Relaxed surfaces of TaN4Ti4 (I4/m)

Miller indices refer to the conventional cell with roughly a = 6.8 Å, c = 4.2 Å. A slab's termination, or an adsorbate's site, needn't be the most stable one. Unless it was free, the lattice is the bulk crystal's, which may come from another functional.

A (001) slab (16 N, 4 Ta and 16 Ti atoms), relaxed in RPBE:
36
Lattice="6.7475 0 0 0 6.7475 0 0 0 21.3959" pbc="T T F"
N 2.045 0.722 7.353
N 6.026 2.045 7.353
N 0.722 4.702 7.353
N 4.702 6.026 7.353
Ta 0 0 7.483
Ti 4.115 1.234 7.576
Ti 1.234 2.632 7.576
Ti 5.514 4.115 7.576
Ti 2.632 5.514 7.576
Ti 2.041 0.679 9.636
N 4.044 1.327 9.622
Ti 6.069 2.041 9.636
N 1.327 2.703 9.622
Ta 3.374 3.374 9.592
N 5.42 4.044 9.622
Ti 0.679 4.707 9.636
N 2.703 5.42 9.622
Ti 4.707 6.069 9.636
Ta 0 0 11.804
N 2.047 0.671 11.774
Ti 4.052 1.333 11.76
N 6.077 2.047 11.774
Ti 1.333 2.695 11.76
Ti 5.415 4.052 11.76
N 0.671 4.701 11.774
Ti 2.695 5.415 11.76
N 4.701 6.077 11.774
Ti 2.14 0.742 13.82
Ti 6.006 2.14 13.82
Ti 0.742 4.607 13.82
Ti 4.607 6.006 13.82
Ta 3.374 3.374 13.913
N 4.096 1.329 14.043
N 1.329 2.652 14.043
N 5.419 4.096 14.043
N 2.652 5.419 14.043

A (001) slab with H added as an adsorbate (1 H, 16 N, 4 Ta and 16 Ti atoms), relaxed in RPBE with the first 18 atoms held:
37
Lattice="6.7475 0 0 0 6.7475 0 0 0 21.3959" pbc="T T F"
N 2.045 0.722 6.103
N 6.026 2.045 6.103
N 0.722 4.702 6.103
N 4.702 6.026 6.103
Ta 0 0 6.233
Ti 4.115 1.234 6.326
Ti 1.234 2.632 6.326
Ti 5.514 4.115 6.326
Ti 2.632 5.514 6.326
Ta 3.374 3.374 8.342
Ti 2.041 0.679 8.386
N 4.044 1.327 8.372
Ti 6.069 2.041 8.386
N 1.327 2.703 8.372
N 5.42 4.044 8.372
Ti 0.679 4.707 8.386
N 2.703 5.42 8.372
Ti 4.707 6.069 8.386
Ta 0 0 10.53
N 2.051 0.671 10.525
Ti 4.05 1.333 10.508
N 6.077 2.051 10.525
Ti 1.333 2.698 10.508
Ti 5.415 4.049 10.508
N 0.671 4.697 10.525
Ti 2.698 5.414 10.508
N 4.697 6.077 10.525
Ti 2.133 0.733 12.568
Ti 6.015 2.133 12.568
Ti 0.733 4.614 12.568
Ti 4.614 6.014 12.568
H 0.001 6.746 12.606
Ta 3.373 3.374 12.671
N 4.089 1.336 12.793
N 1.336 2.658 12.793
N 5.412 4.089 12.793
N 2.658 5.412 12.793
